Relaxed surfaces of YRuO4 (P21/c)

Miller indices refer to the conventional cell with roughly a = 7.6 Å, b = 5.3 Å, c = 7.4 Å, beta = 99.5°. A slab's termination, or an adsorbate's site, needn't be the most stable one. Unless it was free, the lattice is the bulk crystal's, which may come from another functional.

A (100) slab (32 O, 8 Ru and 8 Y atoms, net moment 1.3 μB), relaxed in r2SCAN:
48
Lattice="5.297 0 0 0 7.3765 0 0 0 29.0738" pbc="T T F"
O 0.704 1.239 6.902
O 1.959 4.988 6.868
Ru 1.41 5.204 8.42
Ru 1.263 1.51 8.45
O 0.71 3.369 8.581
O 1.947 7.041 8.639
O 3.016 1.841 8.971
O 4.961 5.539 8.956
Y 4.178 3.488 9.829
Y 3.808 7.181 9.854
O 0.153 1.361 9.994
O 2.511 5.011 9.968
O 5.282 3.659 11.676
O 2.661 7.339 11.671
O 5.248 6.836 12.026
Y 1.152 1.533 12.134
O 2.689 3.155 12.056
Y 1.512 5.23 12.113
O 4.592 1.668 13.306
Ru 4.099 3.53 13.326
O 3.358 5.341 13.296
Ru 3.861 7.212 13.323
O 2.113 0.535 14.098
O 0.523 4.215 14.089
O 3.184 3.244 14.976
O 4.774 6.941 14.985
Ru 1.198 0.25 15.748
O 0.705 2.112 15.768
Ru 1.436 3.944 15.75
O 1.939 5.816 15.778
Y 4.145 2.247 16.939
O 2.608 0.625 17.018
O 0.049 4.32 17.048
Y 3.785 5.926 16.961
O 0.015 0.121 17.397
O 2.636 3.817 17.403
O 5.144 2.419 19.08
O 2.786 6.145 19.106
Y 1.119 0.292 19.245
Y 1.489 3.975 19.22
O 2.281 1.939 20.103
O 0.337 5.618 20.118
O 3.35 4.115 20.435
O 4.587 0.411 20.493
Ru 4.034 2.27 20.623
Ru 3.887 5.952 20.654
O 4.593 2.541 22.172
O 3.338 6.168 22.206

A (210) slab (128 O, 32 Ru and 32 Y atoms), relaxed in r2SCAN with the first 80 atoms held:
192
Lattice="7.3765 0 0 -2.3977 25.785 0 0 0 27.22" pbc="T T F"
O -0.696 8.463 11.421
O -1.895 21.355 11.421
O 4.166 6.996 11.487
O 2.967 19.888 11.487
O 5.66 4.769 11.711
O 4.461 17.661 11.711
Y 5.942 0.249 11.825
Ru 6.032 6.612 11.804
Y 4.744 13.141 11.825
Ru 4.833 19.504 11.804
Ru 2.344 6.426 11.933
Ru 1.145 19.318 11.933
O 0.905 10.588 12.02
Y 1.055 12.863 12.018
O -0.294 23.48 12.02
Y -0.143 25.755 12.018
Y 0.327 3.72 12.183
O 0.478 5.995 12.181
Y -0.872 16.612 12.183
O -0.721 18.887 12.181
Ru 6.415 10.157 12.268
Ru 5.216 23.05 12.268
Y 4.015 3.442 12.376
Ru 2.726 9.971 12.398
Y 2.816 16.334 12.376
Ru 1.528 22.863 12.398
O 3.099 11.814 12.49
O 1.9 24.706 12.49
O 4.593 9.587 12.714
O 3.394 22.48 12.714
O 6.133 2.231 12.828
O 2.078 8.12 12.78
O 4.934 15.124 12.828
O 0.88 21.012 12.78
O -1.063 12.016 12.994
O -2.262 24.908 12.994
O 1.972 2.632 13.193
O 0.773 15.525 13.193
O 2.992 5.419 13.533
O 1.793 18.311 13.533
O 5.767 6.811 13.687
O 4.568 19.704 13.687
O -0.59 9.598 14.027
O -1.789 22.49 14.027
O 2.445 0.215 14.226
O 1.246 13.107 14.226
O 6.68 4.11 14.44
O 2.626 9.999 14.392
O 5.481 17.003 14.44
O 1.427 22.891 14.392
O 4.166 2.643 14.506
O 2.967 15.535 14.506
O 5.66 0.416 14.73
O 4.461 13.309 14.73
Ru 6.032 2.259 14.822
Y 4.744 8.789 14.844
Ru 4.833 15.152 14.822
Y 3.545 21.681 14.844
Ru 2.344 2.073 14.952
O 0.905 6.235 15.039
Y 1.055 8.51 15.037
Ru 1.145 14.965 14.952
O -0.294 19.128 15.039
Y -0.143 21.403 15.037
O 0.478 1.642 15.2
Y -0.872 12.26 15.202
O -0.721 14.535 15.2
Y -2.071 25.152 15.202
Ru 6.415 5.805 15.287
Ru 5.216 18.697 15.287
Ru 2.726 5.618 15.416
Y 2.816 11.981 15.395
Ru 1.528 18.511 15.416
Y 1.617 24.874 15.395
O 3.099 7.461 15.509
O 1.9 20.354 15.509
O 4.593 5.235 15.733
O 3.394 18.127 15.733
O 2.078 3.767 15.799
O 0.88 16.66 15.799
O 6.918 2.531 7.727
O 5.718 15.423 7.727
O 0.525 5.746 8.091
O -0.674 18.639 8.091
O 2.458 8.926 8.157
O 1.259 21.818 8.157
O 4.01 5.722 8.362
O 4.166 11.149 8.443
O 2.811 18.615 8.361
O 2.968 24.042 8.443
O -0.887 12.688 8.512
O -2.086 25.581 8.512
O 5.767 9.01 8.553
O 4.569 21.902 8.553
Y 6.043 4.636 8.706
Y 4.844 17.528 8.706
O 2.075 2.044 8.868
Y 0.374 7.84 8.929
Ru 6.041 10.891 8.861
O 0.876 14.937 8.868
Y -0.825 20.733 8.929
Ru 4.843 23.784 8.861
Y 2.217 4.603 8.963
O 0.516 10.323 9.02
Ru 2.462 10.618 8.994
Y 1.018 17.495 8.963
O -0.683 23.216 9.02
Ru 1.263 23.51 8.993
Ru 0.159 1.592 9.147
Ru -1.04 14.485 9.147
O 4.288 3.206 9.231
O 3.089 16.098 9.231
Y 4.085 7.663 9.275
Y 2.886 20.556 9.275
Ru 3.815 1.447 9.471
Ru 2.616 14.34 9.471
O 2.117 12.446 9.621
O 0.918 25.338 9.621
O 5.689 0.994 9.668
O 4.49 13.887 9.669
O 6.146 6.582 9.865
O 4.947 19.475 9.865
O 0.093 3.438 9.992
O -1.106 16.33 9.992
O 2.005 6.977 10.146
O 0.806 19.87 10.146
O 3.074 9.724 10.517
O 1.875 22.616 10.517
O 5.734 11.129 10.669
O 4.535 24.021 10.669
O 0.608 1.019 11.004
O -0.591 13.911 11.004
O 2.462 4.564 11.18
O 1.263 17.456 11.18
O 3.801 1.477 11.361
O 2.602 14.369 11.361
O 4.958 10.753 15.859
O 3.759 23.646 15.859
O 6.297 7.666 16.04
O 5.098 20.559 16.04
O 0.774 11.211 16.216
O -0.425 24.104 16.216
O 3.025 1.101 16.551
O 1.826 13.994 16.551
O 5.685 2.507 16.703
O 4.486 15.399 16.703
O 6.754 5.253 17.074
O 5.555 18.145 17.074
O 1.289 8.792 17.228
O 0.09 21.685 17.228
O 2.612 5.648 17.355
O 1.414 18.54 17.355
O 3.069 11.236 17.552
O 5.443 12.677 17.599
O 1.871 24.128 17.551
O 4.244 25.569 17.599
Ru 4.944 10.783 17.749
Ru 3.745 23.675 17.749
Y 4.674 4.567 17.945
Y 3.475 17.459 17.945
O 4.471 9.025 17.989
O 3.272 21.917 17.989
Ru 1.223 10.638 18.073
Ru 0.024 23.53 18.073
Ru 6.297 1.612 18.226
O 0.866 1.907 18.2
Ru 5.098 14.505 18.227
O -0.333 14.799 18.2
Y 1.008 4.39 18.291
Y 6.542 7.627 18.257
Y -0.19 17.282 18.291
Y 5.343 20.52 18.257
Ru 2.717 1.339 18.359
O -0.693 10.186 18.352
Ru 1.518 14.232 18.359
O -1.892 23.078 18.352
Y 2.715 7.594 18.514
Y 1.517 20.487 18.514
O 2.991 3.22 18.667
O 1.07 12.434 18.708
O 1.792 16.113 18.667
O -0.128 25.327 18.708
O 4.592 1.081 18.777
O 3.393 13.973 18.777
O 4.749 6.508 18.858
O 3.55 19.4 18.859
O 6.301 3.304 19.063
O 0.857 6.484 19.129
O 5.102 16.197 19.063
O -0.341 19.376 19.129
O 1.841 9.699 19.493
O 0.643 22.592 19.493

A (012) slab (128 O, 32 Ru and 32 Y atoms), relaxed in r2SCAN:
192
Lattice="12.9092 0 0 -1.3701 14.8257 0 0 0 27.4334" pbc="T T F"
O 11.116 4.881 7.744
O 10.431 12.294 7.744
O 0.743 6.118 8.129
O 0.058 13.531 8.129
O 7.479 5.485 8.308
O 6.794 12.898 8.308
O 6.793 2.754 8.439
O 6.107 10.167 8.439
O 4.536 0.775 8.476
O 2.059 2.116 8.548
O 3.851 8.187 8.476
O 1.374 9.529 8.548
O 11.259 0.523 8.757
Ru -0.325 4.691 8.8
O 10.574 7.935 8.757
Ru -1.009 12.103 8.8
Ru 6.16 4.358 8.964
Y 9.545 5.913 9.018
Ru 5.475 11.771 8.964
Y 8.86 13.325 9.018
O 4.246 3.685 9.072
O 3.561 11.098 9.072
Y 0.598 0.585 9.22
Y 2.933 5.873 9.24
Y -0.087 7.998 9.22
Y 2.248 13.285 9.24
O 12.076 2.869 9.274
O 11.391 10.282 9.274
Y 6.672 0.683 9.448
Y 5.987 8.096 9.448
Ru 3.563 1.931 9.545
Ru 2.878 9.344 9.545
O 5.142 6.048 9.555
O 4.457 13.461 9.555
Ru 10.425 1.954 9.718
Ru 9.74 9.367 9.718
O 8.921 0.748 9.821
O 8.236 8.161 9.821
O 1.246 4.48 10.019
O 11.77 5.814 10.023
O 0.561 11.893 10.019
O 11.085 13.227 10.023
O 9.455 3.588 10.078
O 8.769 11.001 10.078
O 2.692 0.196 10.209
O 2.007 7.609 10.209
O 6.78 4.371 10.715
O 6.095 11.783 10.715
O 5.29 1.83 10.761
O 4.605 9.243 10.761
O 9.289 5.88 11.205
O 8.604 13.293 11.205
O 0.287 0.705 11.403
O 2.605 2.524 11.351
O 3.176 5.334 11.417
O -0.398 8.118 11.403
O 1.92 9.937 11.351
O 2.491 12.747 11.417
O 10.685 1.722 11.54
O 10 9.135 11.54
O 6.929 0.067 11.732
Ru 8.448 4.131 11.749
O 6.244 7.48 11.732
Ru 7.763 11.543 11.749
Ru 1.74 4.132 11.804
Ru 1.055 11.545 11.804
Y 5.28 5.491 12.003
Y 4.595 12.904 12.003
Y 9.091 0.232 12.243
O 7.805 2.403 12.226
O -0.087 3.37 12.228
Y 11.503 5.469 12.243
Y 8.406 7.645 12.243
O 7.12 9.816 12.226
O -0.772 10.783 12.228
Y 10.818 12.882 12.243
Y 2.411 0.321 12.428
Y 1.726 7.733 12.428
Ru 5.953 1.653 12.515
Ru 5.268 9.066 12.515
O 0.777 5.729 12.626
O 0.092 13.142 12.626
Ru 12.276 1.621 12.752
Ru 11.591 9.034 12.752
O 4.577 0.436 12.929
O 3.892 7.849 12.929
O 9.885 4.042 12.985
O 7.456 5.2 12.98
O 9.2 11.455 12.985
O 6.771 12.612 12.98
O 5.093 3.251 13.08
O 4.408 10.664 13.08
O 10.698 7.291 13.22
O 10.013 14.704 13.22
O 2.445 3.985 13.649
O 1.76 11.398 13.649
O 0.953 1.419 13.785
O 0.268 8.832 13.785
O 4.924 5.526 14.214
O 4.239 12.939 14.214
O 6.422 1.362 14.448
O 11.214 2.153 14.353
O 5.737 8.775 14.448
O 10.529 9.566 14.353
O 8.851 0.205 14.454
O 11.731 4.968 14.504
O 8.166 7.617 14.454
O 11.046 12.381 14.504
Ru 4.031 3.783 14.681
Ru 3.346 11.196 14.681
O 1.936 7.088 14.807
O 1.251 14.501 14.807
Ru 10.354 3.751 14.918
Ru 9.669 11.164 14.918
Y 0.987 5.084 15.006
Y 0.302 12.496 15.006
O 3.485 2.034 15.206
O 8.502 3.001 15.208
Y 7.216 5.172 15.191
Y 4.119 7.348 15.191
O 2.8 9.447 15.206
O 7.817 10.414 15.208
Y 6.531 12.585 15.191
Y 3.434 14.761 15.191
Y 10.342 7.326 15.43
Y 9.657 14.739 15.43
Ru 1.658 1.272 15.63
Ru 0.973 8.685 15.63
Ru 7.859 1.274 15.684
O 9.378 5.337 15.702
Ru 7.174 8.686 15.684
O 8.693 12.75 15.701
O 5.623 3.682 15.893
O 4.938 11.095 15.893
O 0.222 0.07 16.016
O 3.111 4.699 16.03
O -0.463 7.483 16.016
O 2.426 12.112 16.03
O 0.793 2.88 16.082
O 0.108 10.293 16.082
O 6.333 6.937 16.229
O 5.648 14.349 16.229
O 9.527 1.033 16.719
O 11.017 3.574 16.672
O 8.842 8.446 16.719
O 10.332 10.987 16.672
O 0.706 5.208 17.224
O 0.021 12.621 17.224
O 2.152 0.924 17.415
O 6.853 1.816 17.355
O 3.852 7.003 17.41
O 1.467 8.337 17.415
O 6.168 9.229 17.355
O 3.167 14.416 17.41
O 7.386 4.656 17.613
O 6.701 12.069 17.613
Ru 5.882 3.45 17.715
Ru 5.197 10.863 17.715
Ru -0.165 3.473 17.888
O 10.48 6.769 17.878
Ru -0.85 10.886 17.888
O 9.795 14.182 17.878
Y 9.635 4.721 17.985
Y 8.95 12.134 17.985
O 4.231 2.535 18.159
Y 2.8 4.819 18.213
Y -0.22 6.944 18.193
O 3.546 9.948 18.159
Y 2.115 12.232 18.213
Y -0.905 14.357 18.193
O 12.061 1.719 18.361
Y 6.077 6.904 18.415
O 11.376 9.132 18.361
Y 5.392 14.317 18.415
Ru 10.147 1.046 18.47
Ru 9.462 8.459 18.47
Ru 3.723 0.714 18.633
Ru 3.037 8.126 18.633
O 5.048 4.882 18.676
O 4.363 12.294 18.676
O 1.339 3.288 18.885
O 0.654 10.701 18.885
O 9.515 2.65 18.994
O 11.772 4.63 18.958
O 8.83 10.063 18.994
O 11.087 12.042 18.958
O 8.143 7.332 19.125
O 7.458 14.745 19.125
O 1.97 6.699 19.304
O 1.285 14.112 19.304
O 5.191 0.523 19.69
O 4.506 7.936 19.69

A (111) slab (96 O, 24 Ru and 24 Y atoms), relaxed in r2SCAN:
144
Lattice="9.0814 0 0 4.2318 17.7765 0 0 0 28.1099" pbc="T T F"
O 7.355 6.429 8.214
O 9.471 15.317 8.214
O 5.117 0.328 8.889
O 7.233 9.217 8.889
O 7.325 2.512 9.331
O 9.441 11.4 9.331
Ru 6.713 0.799 9.412
O 2.746 2.462 9.434
Ru 8.829 9.687 9.412
O 4.862 11.35 9.434
O 10.419 8.822 9.639
O 12.534 17.711 9.639
Y 0.624 2.229 9.699
Ru 6.721 6.176 9.725
Y 2.74 11.117 9.699
Ru 8.837 15.065 9.725
O 10.094 4.587 9.804
O 5.531 4.744 9.813
O 12.21 13.475 9.804
O 7.647 13.632 9.813
O 3.038 6.748 9.977
O 5.154 15.636 9.977
Y 3.328 4.458 10.063
Y 5.444 13.346 10.063
O 1.501 0.502 10.78
Y 3.703 0.958 10.791
O 3.617 9.39 10.78
Y 5.819 9.846 10.791
O 7.727 5.232 11.021
O 6.046 7.384 10.951
O 9.843 14.121 11.021
O 8.162 16.272 10.951
O 6.126 1.037 11.204
Ru 2.41 7.94 11.173
O 8.242 9.925 11.204
Ru 4.526 16.829 11.173
Y 6.528 3.372 11.469
Y 8.643 12.261 11.469
O 4.3 2.998 11.646
O 8.999 3.01 11.557
Ru 9.58 4.988 11.559
O 6.416 11.886 11.646
O 11.115 11.899 11.557
Ru 11.696 13.876 11.559
O 9.865 6.873 11.662
O 11.98 15.761 11.662
O 2.365 4.724 12.03
O 4.481 13.612 12.03
O 3.648 7.332 12.517
O 5.763 16.221 12.517
O 8.667 0.159 12.838
O 5.18 5.142 12.789
O 10.783 9.047 12.838
O 7.296 14.031 12.789
O 3.976 0.111 12.934
Ru 5.525 7.047 12.889
O 6.092 8.999 12.934
Ru 7.641 15.935 12.889
Y 8.567 8.724 13.163
Y 10.683 17.612 13.163
Ru 3.617 3.93 13.297
Ru 5.733 12.818 13.297
O 6.96 2.386 13.43
O 9.075 11.274 13.43
O 2.402 2.521 13.536
O 9.027 4.636 13.47
O 7.338 6.766 13.481
O 4.518 11.409 13.536
O 11.143 13.525 13.47
O 9.454 15.654 13.481
Y 9.313 2.158 13.6
Y 11.429 11.046 13.6
Y 2.651 7.558 14.51
Y 4.767 16.446 14.51
O 4.626 2.95 14.629
O 2.937 5.079 14.64
O 9.562 7.195 14.574
O 6.742 11.838 14.629
O 5.053 13.967 14.64
O 11.677 16.083 14.574
O 5.004 7.329 14.68
O 7.12 16.218 14.68
Ru 8.347 5.785 14.813
Ru 10.463 14.674 14.813
Y 3.397 0.992 14.947
Y 5.513 9.88 14.947
O 5.872 0.716 15.176
Ru 6.439 2.669 15.22
O 7.988 9.605 15.176
Ru 8.555 11.557 15.22
O 1.181 0.669 15.272
O 6.784 4.573 15.321
O 3.297 9.557 15.272
O 8.9 13.462 15.321
O 8.316 2.383 15.593
O 10.432 11.271 15.593
O 9.599 4.992 16.08
O 11.715 13.88 16.08
O 2.1 2.843 16.448
O 4.215 11.731 16.448
O 7.664 6.717 16.464
O 9.78 15.606 16.464
Ru 2.384 4.727 16.551
Y 5.436 6.343 16.641
O 2.965 6.705 16.553
Ru 4.5 13.616 16.551
Y 7.552 15.232 16.641
O 5.081 15.593 16.553
Ru 0.472 1.775 16.937
O 5.838 8.679 16.906
Ru 2.588 10.664 16.937
O 7.954 17.567 16.906
O 4.237 4.483 17.089
O 6.353 13.371 17.089
O 5.918 2.332 17.159
O 8.033 11.22 17.159
O 8.347 0.325 17.33
Y 8.261 8.758 17.319
O 10.463 9.214 17.33
Y 10.377 17.646 17.319
Y 8.636 5.258 18.047
Y 10.752 14.146 18.047
O 8.926 2.968 18.133
O 11.042 11.856 18.133
O 6.433 4.972 18.296
O 1.87 5.128 18.306
O 8.548 13.86 18.296
O 3.986 14.017 18.306
Ru 5.243 3.539 18.385
Y 2.259 7.486 18.411
Ru 7.359 12.428 18.385
Y 4.375 16.375 18.411
O 1.546 0.893 18.471
O 3.661 9.782 18.471
Ru 3.135 0.029 18.698
O 9.218 7.253 18.676
Ru 5.251 8.917 18.698
O 11.334 16.142 18.676
O 4.639 7.204 18.779
O 6.754 16.092 18.779
O 4.731 0.499 19.221
O 6.847 9.387 19.221
O 4.609 3.286 19.896
O 6.725 12.175 19.896

A (210) slab (128 O, 32 Ru and 32 Y atoms), relaxed in r2SCAN with the first 84 atoms held:
192
Lattice="7.3765 0 0 -2.3977 25.785 0 0 0 27.5296" pbc="T T F"
O 5.023 1.625 11.528
O 3.824 14.517 11.528
O 5.365 7.161 11.642
O 0.503 8.628 11.576
O 4.166 20.054 11.642
O -0.696 21.521 11.576
O 6.859 4.935 11.866
O 5.66 17.827 11.866
Y 7.141 0.414 11.98
Ru -0.145 6.777 11.958
Y 5.942 13.307 11.98
Ru -1.344 19.67 11.958
Ru 3.543 6.591 12.088
Ru 2.344 19.484 12.088
Y 3.453 0.136 12.173
O 2.103 10.753 12.175
Y 2.254 13.028 12.173
O 0.905 23.646 12.175
Y 1.526 3.886 12.338
O 1.676 6.161 12.336
Y 0.327 16.778 12.338
O 0.478 19.053 12.336
Ru 0.237 10.323 12.423
Ru -0.962 23.215 12.423
Y 5.214 3.607 12.531
Y 4.015 16.5 12.531
Ru 3.925 10.137 12.552
O 4.297 11.979 12.645
Ru 2.726 23.029 12.552
O 3.099 24.872 12.645
O 3.277 8.285 12.935
O 5.792 9.753 12.869
O 2.078 21.178 12.935
O 4.593 22.645 12.869
O -0.044 2.397 12.983
O -1.243 15.289 12.983
O 0.136 12.181 13.148
O -1.063 25.074 13.148
O 3.171 2.798 13.348
O 1.972 15.69 13.348
O 4.191 5.584 13.687
O 2.992 18.477 13.687
O -0.411 6.977 13.842
O -1.61 19.869 13.842
O 0.609 9.763 14.182
O -0.59 22.656 14.182
O 3.644 0.38 14.381
O 2.445 13.273 14.381
O 3.824 10.165 14.547
O 2.626 23.057 14.547
O 0.503 4.276 14.595
O -0.696 17.168 14.595
O 5.365 2.808 14.661
O 4.166 15.701 14.661
O 6.859 0.582 14.885
O 5.66 13.474 14.885
Ru -0.145 2.425 14.977
Y 5.942 8.954 14.999
Ru -1.344 15.317 14.977
Y 4.744 21.847 14.999
Ru 3.543 2.238 15.106
Ru 2.344 15.131 15.106
O 2.103 6.401 15.193
Y 2.254 8.676 15.192
O 0.905 19.293 15.193
Y 1.055 21.568 15.192
O 1.676 1.808 15.355
Ru 0.237 5.97 15.442
Y 0.327 12.425 15.356
O 0.478 14.7 15.355
Ru -0.962 18.863 15.442
Y -0.872 25.318 15.356
Y 4.015 12.147 15.55
Y 2.816 25.039 15.55
Ru 3.925 5.784 15.571
Ru 2.726 18.676 15.571
O 4.297 7.627 15.663
O 3.099 20.519 15.663
O 5.792 5.4 15.887
O 4.593 18.293 15.887
O 3.277 3.933 15.953
O 6.133 10.937 16.001
O 2.078 16.825 15.953
O 4.934 23.829 16.001
O 5.375 1.085 7.792
O 4.176 13.977 7.792
O 1.62 5.935 8.262
O 3.628 9.118 8.322
O 0.421 18.827 8.262
O 2.429 22.01 8.322
O 5.145 5.949 8.555
O 5.368 11.362 8.622
O 0.453 12.88 8.649
O 3.947 18.842 8.555
O 4.169 24.255 8.622
O -0.746 25.773 8.649
O -0.436 9.225 8.688
O -1.635 22.117 8.688
O 3.256 2.274 9.029
Y -0.269 4.991 9.032
Ru -0.184 11.08 9.006
O 2.057 15.166 9.029
Y -1.468 17.883 9.032
Ru -1.382 23.972 9.006
Y 3.343 4.834 9.144
Y 1.576 8.09 9.098
Ru 3.606 10.853 9.123
Y 2.145 17.726 9.144
Y 0.377 20.983 9.098
Ru 2.408 23.746 9.122
O 1.684 10.51 9.154
O 0.485 23.403 9.155
Ru 5.156 1.572 9.409
Ru 3.957 14.464 9.409
Ru 1.531 1.667 9.48
O 5.47 3.373 9.472
Y 5.215 7.937 9.469
Ru 0.332 14.559 9.48
O 4.271 16.265 9.471
Y 4.016 20.829 9.469
O 7.029 1.221 9.857
O 1.251 3.584 9.916
O 3.286 12.638 9.91
O 5.83 14.113 9.857
O 0.052 16.477 9.916
O 2.087 25.531 9.91
O -0.077 6.86 10.021
O -1.276 19.753 10.021
O 3.17 7.12 10.292
O 1.971 20.013 10.292
O 4.249 9.854 10.718
O 3.051 22.746 10.718
O -0.409 11.355 10.819
O -1.608 24.247 10.819
O 1.828 1.351 11.256
O 3.604 4.715 11.341
O 0.63 14.243 11.256
O 2.405 17.607 11.341
O 0.176 7.846 16.189
O -1.023 20.739 16.189
O 1.951 11.21 16.274
O 0.753 24.103 16.274
O 4.189 1.207 16.711
O 2.99 14.099 16.711
O 6.907 2.707 16.812
O 5.708 15.6 16.812
O 0.61 5.441 17.238
O -0.589 18.334 17.238
O 3.857 5.701 17.509
O 2.658 18.594 17.509
O 2.529 8.977 17.613
O -0.705 12.815 17.62
O 1.33 21.87 17.613
O -1.903 25.708 17.62
O 4.128 11.341 17.672
O 2.929 24.233 17.672
Ru 2.249 10.894 18.05
Ru 1.05 23.787 18.05
Y 5.941 4.624 18.061
O 5.686 9.189 18.058
Ru 6 10.989 18.121
Y 4.742 17.517 18.061
O 4.488 22.081 18.058
Ru 4.802 23.882 18.121
Ru 0.173 1.708 18.407
O 2.096 2.051 18.375
Y 2.204 4.471 18.431
Y 0.437 7.728 18.386
Ru -1.025 14.601 18.407
O 0.897 14.944 18.375
Y 1.005 17.364 18.431
Y -0.762 20.62 18.385
Ru 3.964 1.481 18.524
Y 4.049 7.571 18.498
O 0.524 10.287 18.501
Ru 2.765 14.374 18.524
Y 2.85 20.463 18.498
O -0.675 23.18 18.5
O 4.216 3.337 18.842
O 3.017 16.229 18.842
O 5.788 1.199 18.908
O 2.128 12.573 18.88
O 4.589 14.091 18.908
O 0.929 25.466 18.88
O 6.011 6.612 18.975
O 4.812 19.504 18.975
O 0.152 3.444 19.207
O -1.047 16.336 19.207
O 2.16 6.627 19.268
O 0.962 19.519 19.268
O 5.782 11.476 19.738
O 4.583 24.369 19.737
